Relaxed structures from a DFT study of Bi on W's site at the 1/2⟨111⟩ screw dislocation in W (Im-3m)

They can include metastable forms and reference structures, such as a clean host or a free molecule. Learned potentials proposed many of the starting structures, and made any amorphous part.

The defect in the dipole's cell (BiW692), relaxed in PBEsol with the first 510 atoms held:
693
Lattice="27.0911 -24.573 1.3645 27.0911 24.573 -1.3645 0 0 8.1959" pbc="T T T"
W 27.739 21.22 -1.048
W 14.846 12.286 -0.56
W 38.057 12.286 -0.622
W 18.725 10.058 -0.394
W 34.188 10.056 -0.444
W 18.725 14.513 -0.394
W 34.188 14.516 -0.444
W 18.73 5.598 -0.292
W 22.596 7.825 -0.271
W 30.321 7.82 -0.297
W 26.46 10.053 -0.285
W 22.595 12.285 -0.315
W 30.324 12.285 -0.341
W 26.46 14.517 -0.285
W 22.596 16.746 -0.27
W 30.321 16.75 -0.297
W 30.312 3.35 -0.165
W 26.457 5.587 -0.202
W 26.457 18.983 -0.201
W 30.312 21.222 -0.164
W 18.73 1.13 -0.056
W 9.648 3.382 -0.082
W 22.593 3.359 -0.137
W 44.512 5.593 -0.102
W 26.447 1.117 -0.048
W 26.448 23.455 -0.047
W 40.648 3.377 0.072
W 9.663 7.834 0.073
W 34.16 -3.37 0.227
W 14.889 -1.138 0.218
W 38.027 -1.144 0.23
W 40.638 7.83 0.151
W 47.11 -3.366 0.29
W 13.558 5.616 0.33
W 13.552 10.061 0.293
W 4.501 -1.111 0.377
W 43.255 -1.134 0.372
W 50.966 -1.122 0.412
W 36.764 5.599 0.416
W 36.767 10.057 0.356
W 36.767 14.515 0.355
W 14.84 -5.6 0.491
W 8.349 1.134 0.536
W 47.103 1.11 0.531
W 17.436 7.83 0.506
W 32.897 7.823 0.546
W 17.432 12.285 0.46
W 32.9 12.285 0.502
W 32.897 16.749 0.546
W 38.052 -10.062 0.614
W 38.046 -5.617 0.577
W 4.494 3.365 0.618
W 21.306 10.056 0.584
W 29.036 10.053 0.603
W 25.172 12.285 0.616
W 21.306 14.514 0.584
W 29.035 14.518 0.603
W 13.577 1.143 0.677
W 36.715 1.137 0.689
W 17.444 3.369 0.681
W 32.885 3.353 0.693
W 21.307 5.595 0.679
W 29.031 5.586 0.688
W 25.172 7.822 0.658
W 25.172 16.748 0.659
W 21.307 18.976 0.68
W 29.031 18.985 0.689
W 10.966 -7.831 0.756
W 41.941 -7.835 0.835
W 10.956 -3.378 0.835
W 25.167 3.355 0.781
W 43.236 3.365 0.773
W 25.166 21.217 0.783
W 21.302 1.125 0.865
W 29.02 1.113 0.852
W 8.365 5.604 0.854
W 43.219 7.826 0.924
W 7.092 -5.594 1.009
W 41.956 -3.383 0.989
W 17.446 -1.116 1.026
W 32.874 -1.131 0.963
W 45.821 -5.601 1.074
W 39.346 1.143 1.141
W 12.257 3.415 1.137
W 39.347 5.603 1.138
W 12.257 7.837 1.137
W 39.348 10.059 1.138
W 32.874 -18.973 1.198
W 49.684 -3.36 1.23
W 7.067 -1.116 1.246
W 36.739 -3.383 1.285
W 45.821 -1.131 1.311
W 16.141 10.059 1.327
W 35.477 12.286 1.317
W 16.141 14.512 1.328
W 36.754 -7.834 1.438
W 13.556 -3.378 1.437
W 3.211 1.126 1.408
W 49.675 1.114 1.422
W 16.149 5.603 1.419
W 35.477 7.826 1.351
W 35.476 16.746 1.351
W 13.547 -12.287 1.528
W 36.758 -12.287 1.467
W 13.547 -7.831 1.515
W 35.459 3.365 1.501
W 20.017 7.828 1.501
W 23.884 10.054 1.53
W 31.611 10.053 1.461
W 20.015 12.285 1.454
W 27.748 12.285 1.518
W 23.884 14.516 1.531
W 31.611 14.518 1.461
W 20.017 16.743 1.502
W 10.935 1.141 1.594
W 41.98 1.137 1.584
W 7.069 3.37 1.591
W 45.81 3.354 1.582
W 23.882 5.591 1.617
W 31.605 5.588 1.551
W 27.747 7.82 1.56
W 27.747 16.75 1.561
W 23.882 18.98 1.618
W 31.605 18.983 1.552
W 40.643 -10.062 1.658
W 40.648 -5.617 1.696
W 16.163 1.133 1.737
W 31.592 1.111 1.744
W 20.019 3.365 1.655
W 27.739 3.351 1.683
W 27.739 21.22 1.684
W 9.673 -5.6 1.781
W 23.876 1.121 1.778
W 27.728 -23.452 1.859
W 44.527 -7.831 1.871
W 35.441 -1.134 1.903
W 10.956 5.617 1.943
W 41.931 5.599 1.859
W 41.928 10.058 1.919
W 23.865 -21.221 1.955
W 44.535 -3.37 2.048
W 40.669 -1.142 2.046
W 5.793 -3.355 2.058
W 16.145 -3.365 2.138
W 9.624 -1.138 2.056
W 38.057 7.83 2.124
W 38.057 12.286 2.11
W 35.455 -5.603 2.22
W 1.929 -1.114 2.218
W 48.393 -1.127 2.232
W 38.048 3.378 2.202
W 14.85 7.834 2.201
W 14.846 12.286 2.172
W 35.463 -14.513 2.311
W 5.783 1.13 2.329
W 52.247 1.117 2.321
W 18.725 10.058 2.338
W 34.188 10.056 2.288
W 18.725 14.513 2.338
W 34.188 14.516 2.288
W 44.537 1.116 2.394
W 14.865 3.382 2.354
W 48.383 3.351 2.439
W 18.73 5.598 2.44
W 34.182 5.592 2.377
W 30.321 7.82 2.435
W 26.46 10.053 2.447
W 22.595 12.285 2.417
W 30.324 12.285 2.391
W 26.46 14.517 2.447
W 30.321 16.75 2.435
W 39.348 -12.287 2.501
W 12.256 -10.059 2.502
W 39.347 -7.838 2.502
W 12.257 -5.603 2.502
W 39.347 -3.416 2.502
W 12.258 -1.144 2.499
W 26.457 5.587 2.53
W 22.596 7.825 2.461
W 22.596 16.746 2.462
W 26.457 18.983 2.531
W 34.158 1.115 2.613
W 9.648 3.382 2.65
W 22.593 3.359 2.595
W 30.312 3.35 2.567
W 44.512 5.593 2.63
W 30.312 21.222 2.568
W 18.73 1.13 2.676
W 26.447 1.117 2.684
W 26.448 23.455 2.685
W 43.239 -5.604 2.786
W 40.648 3.377 2.804
W 9.663 7.834 2.805
W 26.437 -21.217 2.856
W 8.368 -3.366 2.867
W 40.638 7.83 2.883
W 34.16 -3.37 2.959
W 47.11 -3.366 3.022
W 14.889 -1.138 2.95
W 38.027 -1.144 2.962
W 13.552 10.061 3.025
W 34.168 -16.743 3.132
W 4.501 -1.111 3.109
W 43.255 -1.134 3.104
W 50.966 -1.122 3.144
W 13.558 5.616 3.062
W 36.764 5.599 3.148
W 36.767 10.057 3.088
W 36.767 14.515 3.087
W 14.84 -5.6 3.223
W 17.436 7.83 3.238
W 17.432 12.285 3.192
W 32.9 12.285 3.234
W 38.052 -14.512 3.345
W 38.052 -10.062 3.346
W 38.046 -5.617 3.309
W 8.349 1.134 3.268
W 47.103 1.11 3.263
W 32.897 7.823 3.278
W 21.306 10.056 3.316
W 29.036 10.053 3.335
W 25.172 12.285 3.348
W 21.306 14.514 3.316
W 29.035 14.518 3.335
W 32.897 16.749 3.278
W 13.577 1.143 3.409
W 36.715 1.138 3.421
W 4.494 3.365 3.35
W 17.444 3.369 3.413
W 32.885 3.353 3.425
W 21.307 5.595 3.411
W 29.031 5.586 3.42
W 25.172 7.822 3.39
W 25.172 16.748 3.391
W 21.307 18.976 3.412
W 29.031 18.985 3.421
W 10.966 -7.831 3.488
W 25.167 3.355 3.513
W 43.236 3.365 3.505
W 25.166 21.217 3.515
W 41.941 -7.835 3.567
W 10.956 -3.378 3.567
W 21.302 1.125 3.597
W 29.02 1.113 3.584
W 8.365 5.604 3.586
W 7.092 -5.594 3.741
W 41.956 -3.383 3.721
W 32.874 -1.131 3.695
W 43.219 7.826 3.656
W 29.011 -21.213 3.774
W 45.821 -5.601 3.806
W 17.446 -1.116 3.758
W 32.874 -18.973 3.93
W 39.346 1.143 3.873
W 12.257 3.415 3.869
W 39.347 5.603 3.87
W 12.257 7.837 3.869
W 39.348 10.059 3.87
W 36.739 -3.383 4.017
W 49.684 -3.36 3.962
W 7.067 -1.116 3.978
W 45.821 -1.131 4.042
W 35.477 12.286 4.049
W 3.211 1.126 4.14
W 35.477 7.826 4.083
W 16.141 10.059 4.059
W 16.141 14.512 4.06
W 35.476 16.746 4.083
W 36.758 -12.287 4.199
W 13.547 -7.831 4.247
W 36.754 -7.834 4.17
W 13.556 -3.378 4.169
W 49.675 1.114 4.154
W 35.459 3.365 4.233
W 16.149 5.603 4.151
W 20.017 7.828 4.233
W 31.611 10.053 4.193
W 20.015 12.285 4.186
W 31.611 14.518 4.193
W 20.017 16.743 4.234
W 13.547 -12.287 4.26
W 10.935 1.141 4.326
W 41.98 1.137 4.316
W 7.069 3.37 4.323
W 45.811 3.354 4.314
W 23.882 5.591 4.349
W 31.605 5.588 4.283
W 27.747 7.82 4.292
W 23.884 10.054 4.262
W 27.748 12.285 4.25
W 23.884 14.516 4.263
W 27.747 16.75 4.293
W 31.605 18.983 4.283
W 40.643 -10.062 4.39
W 40.648 -5.617 4.428
W 20.019 3.365 4.387
W 27.739 3.351 4.415
W 23.882 18.98 4.35
W 27.739 21.22 4.416
W 9.673 -5.6 4.513
W 16.163 1.133 4.469
W 23.876 1.121 4.51
W 31.592 1.111 4.475
W 27.728 -23.452 4.591
W 44.527 -7.831 4.603
W 35.441 -1.134 4.635
W 41.931 5.599 4.591
W 23.865 -21.221 4.687
W 10.956 5.617 4.675
W 41.928 10.058 4.651
W 5.793 -3.355 4.79
W 44.535 -3.37 4.78
W 9.624 -1.138 4.788
W 40.669 -1.142 4.778
W 38.057 12.286 4.842
W 16.145 -3.365 4.87
W 38.048 3.378 4.934
W 14.85 7.834 4.933
W 38.057 7.83 4.856
W 14.846 12.286 4.904
W 35.463 -14.513 5.043
W 35.455 -5.603 4.952
W 1.929 -1.114 4.95
W 48.393 -1.127 4.964
W 34.188 10.056 5.02
W 34.188 14.516 5.02
W 5.783 1.13 5.061
W 44.537 1.116 5.126
W 52.247 1.117 5.053
W 14.865 3.382 5.086
W 34.182 5.592 5.109
W 18.725 10.058 5.07
W 22.595 12.285 5.149
W 30.324 12.285 5.123
W 18.725 14.513 5.07
W 39.348 -12.287 5.233
W 12.256 -10.059 5.234
W 39.347 -7.838 5.234
W 12.257 -5.603 5.234
W 39.347 -3.416 5.234
W 12.258 -1.144 5.231
W 48.383 3.351 5.171
W 18.73 5.598 5.172
W 22.596 7.825 5.193
W 30.321 7.82 5.167
W 26.46 10.053 5.179
W 26.46 14.517 5.179
W 22.596 16.746 5.194
W 30.321 16.75 5.167
W 34.158 1.115 5.345
W 22.593 3.359 5.327
W 30.312 3.35 5.299
W 26.457 5.587 5.262
W 26.457 18.983 5.263
W 30.312 21.222 5.3
W 18.73 1.13 5.408
W 26.447 1.117 5.416
W 9.648 3.382 5.382
W 44.512 5.593 5.362
W 26.448 23.455 5.417
W 43.239 -5.604 5.518
W 40.648 3.377 5.536
W 9.663 7.834 5.537
W 26.437 -21.217 5.588
W 8.368 -3.366 5.599
W 40.638 7.83 5.615
W 34.16 -3.37 5.691
W 14.889 -1.138 5.682
W 38.027 -1.144 5.694
W 47.11 -3.366 5.754
W 4.501 -1.111 5.841
W 43.255 -1.134 5.836
W 13.558 5.616 5.794
W 13.552 10.061 5.757
W 36.767 10.057 5.819
W 36.767 14.515 5.819
W 34.168 -16.743 5.864
W 50.966 -1.122 5.876
W 36.764 5.599 5.88
W 17.432 12.285 5.924
W 14.84 -5.6 5.955
W 38.046 -5.617 6.041
W 8.349 1.134 6
W 47.103 1.11 5.995
W 17.436 7.83 5.97
W 32.897 7.823 6.01
W 21.306 10.056 6.048
W 32.9 12.285 5.966
W 21.306 14.514 6.048
W 32.897 16.749 6.01
W 38.052 -14.512 6.077
W 38.052 -10.062 6.078
W 13.577 1.143 6.141
W 4.494 3.365 6.082
W 17.444 3.369 6.145
W 21.307 5.595 6.143
W 25.172 7.822 6.122
W 29.036 10.053 6.067
W 25.172 12.285 6.08
W 29.035 14.518 6.067
W 25.172 16.748 6.123
W 21.307 18.976 6.144
W 10.966 -7.831 6.22
W 36.715 1.138 6.153
W 25.167 3.355 6.245
W 32.885 3.353 6.157
W 43.236 3.365 6.237
W 29.031 5.586 6.152
W 29.031 18.985 6.153
W 25.166 21.217 6.247
W 41.941 -7.835 6.299
W 10.956 -3.378 6.299
W 21.302 1.125 6.329
W 29.02 1.113 6.316
W 8.365 5.604 6.318
W 32.874 -1.131 6.427
W 43.219 7.826 6.388
W 29.011 -21.213 6.506
W 7.092 -5.594 6.473
W 45.821 -5.601 6.538
W 41.956 -3.383 6.453
W 17.446 -1.116 6.49
W 39.346 1.143 6.604
W 12.257 3.415 6.601
W 39.347 5.603 6.602
W 12.257 7.837 6.601
W 39.348 10.059 6.602
W 32.874 -18.973 6.662
W 36.739 -3.383 6.749
W 49.684 -3.36 6.693
W 7.067 -1.116 6.71
W 45.821 -1.131 6.774
W 35.477 7.826 6.815
W 16.141 10.059 6.791
W 35.477 12.286 6.781
W 16.141 14.512 6.792
W 35.476 16.746 6.815
W 36.758 -12.287 6.931
W 36.754 -7.834 6.902
W 13.556 -3.378 6.901
W 3.211 1.126 6.872
W 49.675 1.114 6.886
W 16.149 5.603 6.883
W 31.611 10.053 6.925
W 20.015 12.285 6.918
W 31.611 14.518 6.926
W 13.547 -12.287 6.992
W 13.547 -7.831 6.979
W 41.98 1.137 7.048
W 35.459 3.365 6.965
W 45.81 3.354 7.046
W 31.605 5.588 7.015
W 20.017 7.828 6.965
W 27.747 7.82 7.024
W 23.884 10.054 6.994
W 27.748 12.285 6.982
W 23.884 14.516 6.995
W 20.017 16.743 6.966
W 27.747 16.75 7.025
W 31.605 18.983 7.016
W 40.643 -10.062 7.122
W 10.935 1.141 7.058
W 7.069 3.37 7.055
W 20.019 3.365 7.119
W 27.739 3.351 7.147
W 23.882 5.591 7.081
W 23.882 18.98 7.082
W 9.673 -5.6 7.245
W 40.648 -5.617 7.16
W 16.163 1.133 7.201
W 23.876 1.121 7.242
W 31.592 1.111 7.208
W 27.728 -23.452 7.323
W 44.527 -7.831 7.335
W 41.931 5.599 7.323
W 23.865 -21.221 7.419
W 35.441 -1.134 7.367
W 10.956 5.617 7.407
W 41.928 10.058 7.383
W 5.793 -3.355 7.522
W 44.535 -3.37 7.512
W 9.624 -1.138 7.52
W 40.669 -1.142 7.51
W 16.145 -3.365 7.602
W 38.057 7.83 7.588
W 35.455 -5.603 7.684
W 1.929 -1.114 7.682
W 48.393 -1.127 7.696
W 38.048 3.378 7.666
W 14.85 7.834 7.665
W 35.463 -14.513 7.775
W 5.783 1.13 7.793
W 52.247 1.117 7.785
W 14.865 3.382 7.819
W 34.182 5.592 7.841
W 44.537 1.116 7.858
W 48.383 3.351 7.903
W 39.348 -12.287 7.966
W 12.256 -10.059 7.966
W 39.347 -7.838 7.966
W 12.257 -5.603 7.966
W 39.347 -3.416 7.966
W 12.258 -1.144 7.963
W 34.158 1.115 8.077
W 43.239 -5.604 8.25
W 26.437 -21.217 8.32
W 8.368 -3.366 8.331
W 34.168 -16.743 8.596
W 38.052 -14.512 8.809
W 29.011 -21.213 9.238
W 18.718 -3.352 0.215
W 47.089 5.585 0.723
W 29.013 -3.356 1.04
W 25.157 -1.114 0.954
W 25.147 -18.987 1.108
W 25.147 -5.57 1.104
W 21.29 -3.347 1.074
W 21.281 -16.754 1.208
W 29.011 -16.751 1.175
W 25.144 -14.536 1.192
W 29.027 -12.296 1.223
Bi 25.152 -10.054 1.192
W 21.267 -7.812 1.204
W 29.024 -7.817 1.176
W 32.876 -5.597 1.199
W 32.882 -14.516 1.301
W 21.266 -12.294 1.25
W 17.412 -10.056 1.347
W 32.883 -10.059 1.304
W 17.418 -5.591 1.262
W 17.413 -14.518 1.351
W 20.01 -1.108 1.895
W 27.73 -1.119 1.859
W 27.723 -18.983 2.02
W 27.731 -5.578 2.023
W 31.587 -3.363 1.983
W 23.864 -3.346 1.954
W 23.856 -16.757 2.079
W 31.589 -16.747 2.137
W 27.73 -14.532 2.112
W 27.801 -10.058 2.138
W 23.817 -7.753 2.099
W 31.593 -7.826 2.138
W 19.994 -5.584 2.087
W 19.989 -14.522 2.179
W 23.818 -12.353 2.15
W 31.596 -12.288 2.186
W 19.976 -10.054 2.183
W 16.124 -12.287 2.322
W 35.468 -10.061 2.312
W 16.125 -7.826 2.288
W 22.583 -1.11 2.786
W 30.303 -1.125 2.773
W 18.716 -3.351 2.946
W 26.439 -3.349 2.856
W 22.572 -18.99 2.951
W 30.298 -18.978 2.959
W 26.434 -16.756 2.981
W 22.563 -14.529 3.039
W 26.442 -12.305 3.036
W 22.547 -10.054 3.05
W 26.441 -7.81 2.985
W 22.566 -5.575 2.951
W 30.302 -5.591 2.959
W 18.704 -16.752 3.094
W 30.303 -14.521 3.056
W 18.698 -12.288 3.138
W 30.311 -10.057 3.057
W 18.7 -7.821 3.093
W 34.173 -7.83 3.134
W 34.176 -12.287 3.179
W 14.836 -10.058 3.284
W 47.089 5.587 3.455
W 25.157 -1.116 3.687
W 25.147 -18.986 3.841
W 25.15 -5.572 3.842
W 29.014 -3.355 3.774
W 21.287 -3.342 3.806
W 21.278 -16.76 3.94
W 29.012 -16.752 3.909
W 25.146 -14.535 3.93
W 21.267 -7.814 3.942
W 29.022 -7.816 3.913
W 32.876 -5.598 3.931
W 32.881 -14.515 4.034
W 21.265 -12.294 3.988
W 29.024 -12.297 3.961
W 25.142 -10.058 3.995
W 32.889 -10.058 4.037
W 17.42 -5.591 3.995
W 17.414 -14.518 4.084
W 17.411 -10.057 4.082
W 20.011 -1.109 4.627
W 27.729 -1.117 4.591
W 27.723 -5.59 4.747
W 31.588 -3.362 4.714
W 23.862 -3.347 4.684
W 27.722 -18.985 4.752
W 23.854 -16.756 4.81
W 27.721 -14.519 4.838
W 27.739 -10.056 4.842
W 23.848 -7.806 4.807
W 19.996 -5.583 4.817
W 31.591 -16.747 4.868
W 19.991 -14.524 4.909
W 23.846 -12.302 4.856
W 31.596 -12.285 4.916
W 19.992 -10.054 4.907
W 31.593 -7.829 4.868
W 35.466 -10.06 5.044
W 16.123 -7.825 5.019
W 16.123 -12.288 5.053
W 22.584 -1.109 5.519
W 30.303 -1.124 5.505
W 26.442 -3.351 5.589
W 22.573 -18.991 5.684
W 30.298 -18.979 5.691
W 26.436 -16.754 5.714
W 26.442 -7.806 5.706
W 22.573 -5.585 5.684
W 30.299 -5.59 5.692
W 18.716 -3.351 5.68
W 18.704 -16.752 5.827
W 22.568 -14.52 5.773
W 30.301 -14.521 5.788
W 26.441 -12.303 5.756
W 22.55 -10.053 5.77
W 30.301 -10.057 5.79
W 18.701 -7.824 5.826
W 18.698 -12.286 5.871
W 34.176 -12.288 5.913
W 34.173 -7.829 5.867
W 14.835 -10.058 6.016
W 47.089 5.588 6.188
W 25.157 -1.116 6.418
W 29.015 -3.352 6.503
W 21.289 -3.346 6.536
W 25.148 -18.986 6.572
W 29.014 -16.756 6.638
W 25.145 -10.051 6.584
W 29.025 -7.819 6.635
W 25.146 -5.57 6.562
W 21.28 -16.756 6.67
W 25.142 -14.534 6.651
W 21.267 -12.296 6.709
W 29.026 -12.293 6.682
W 21.269 -7.811 6.662
W 17.419 -5.592 6.726
W 32.875 -5.598 6.662
W 17.414 -14.517 6.815
W 32.881 -14.516 6.765
W 17.406 -10.056 6.812
W 32.885 -10.059 6.766
W 27.73 -1.118 7.324
W 31.588 -3.362 7.447
W 23.864 -3.345 7.418
W 20.011 -1.11 7.36
W 27.723 -18.985 7.485
W 23.856 -16.758 7.543
W 23.847 -7.801 7.527
W 27.728 -5.581 7.481
W 31.59 -16.747 7.601
W 19.989 -14.523 7.642
W 27.727 -14.529 7.57
W 23.847 -12.301 7.578
W 31.596 -12.288 7.649
W 19.98 -10.054 7.641
W 27.739 -10.054 7.562
W 31.594 -7.827 7.601
W 19.994 -5.584 7.551
W 16.123 -12.287 7.786
W 35.466 -10.06 7.777
W 16.124 -7.825 7.752
W 30.304 -1.122 8.238
W 26.439 -3.35 8.319
W 22.583 -1.111 8.25
W 22.572 -18.988 8.415
W 30.299 -18.98 8.424
W 26.434 -16.755 8.444
W 26.471 -7.754 8.409
W 22.565 -5.571 8.408
W 30.301 -5.592 8.422
W 22.561 -14.533 8.497
W 30.303 -14.52 8.519
W 26.473 -12.355 8.462
W 22.492 -10.052 8.479
W 30.316 -10.057 8.515
W 18.705 -16.752 8.558
W 18.699 -12.288 8.602
W 34.175 -12.287 8.644
W 18.701 -7.822 8.557
W 34.171 -7.83 8.598
W 14.833 -10.058 8.748
